Relaxed structures from a DFT study of anatase TiO2 with 1 Hf for Ti in 8 formula units; (101) film at 0% biaxial strain

They can include metastable forms, forms that only their symmetry keeps from distorting, and reference structures, such as a clean host or a free molecule. Many lattices were held, and may come from another functional. Learned potentials proposed many of the starting structures, and made any amorphous part.

A crystal, started in the anatase structure (HfTi7O16), relaxed in PBEsol while clamped as a (101) film:
{"group": "Cm", "cell": {"a": 7.589, "b": 7.589, "c": 9.704, "beta": 90.0}, "sites": [["Hf", "2a", 0.4996, 0.5, 0.499], ["O", "2a", 0.2409, 0.5, 0.5507], ["O", "2a", 0.2487, 0.5, 0.9588], ["O", "2a", 0.2506, 0, 0.9588], ["O", "2a", 0.2583, 0, 0.5507], ["O", "2a", 0.4996, 0.5, 0.7157], ["O", "2a", 0.4996, 0, 0.712], ["O", "2a", 0.4996, 0, 0.286], ["O", "2a", 0.4996, 0.5, 0.2823], ["O", "4b", 0.2496, 0.25, 0.7956], ["O", "4b", 0.2496, 0.25, 0.2023], ["O", "4b", 0.4996, 0.2413, 0.4473], ["O", "4b", 0.4996, 0.2491, 0.0392], ["Ti", "2a", 0.2471, 0.5, 0.7559], ["Ti", "2a", 0.2523, 0, 0.7559], ["Ti", "2a", 0.4996, 0, 0.499], ["Ti", "4b", 0.2496, 0.25, 0.999], ["Ti", "4b", 0.4996, 0.2474, 0.242]]}

A crystal, started in the anatase structure (HfTi7O16), relaxed in r2SCAN+rVV10 while clamped as a (101) film:
{"group": "P-42m", "cell": {"a": 5.373, "c": 9.676}, "sites": [["Hf", "1a", 0, 0, 0], ["O", "2g", 0, 0, 0.2171], ["O", "2h", 0.5, 0.5, 0.2135], ["O", "4m", 0, 0.5, 0.2961], ["O", "4n", 0.2509, 0.2509, 0.4602], ["O", "4n", 0.2585, 0.2585, 0.0509], ["Ti", "1d", 0.5, 0.5, 0], ["Ti", "2f", 0, 0.5, 0.5], ["Ti", "4n", 0.2526, 0.2526, 0.2567]]}

A crystal, started in the anatase structure (HfTi7O16), relaxed in LDA while clamped as a (101) film:
{"group": "Cm", "cell": {"a": 7.534, "b": 7.534, "c": 9.617, "beta": 90.01}, "sites": [["Hf", "2a", 0.4996, 0.5, 0.499], ["O", "2a", 0.2408, 0.5, 0.5507], ["O", "2a", 0.2487, 0.5, 0.9593], ["O", "2a", 0.2506, 0, 0.9593], ["O", "2a", 0.2584, 0, 0.5507], ["O", "2a", 0.4996, 0.5, 0.7164], ["O", "2a", 0.4996, 0, 0.7122], ["O", "2a", 0.4997, 0.5, 0.2816], ["O", "2a", 0.4997, 0, 0.2858], ["O", "4b", 0.2496, 0.25, 0.7953], ["O", "4b", 0.2497, 0.25, 0.2027], ["O", "4b", 0.4995, 0.2412, 0.4473], ["O", "4b", 0.4996, 0.2491, 0.0386], ["Ti", "2a", 0.2471, 0.5, 0.7561], ["Ti", "2a", 0.2522, 0, 0.7561], ["Ti", "2a", 0.4996, 0, 0.499], ["Ti", "4b", 0.2496, 0.25, 0.999], ["Ti", "4b", 0.4997, 0.2474, 0.2419]]}
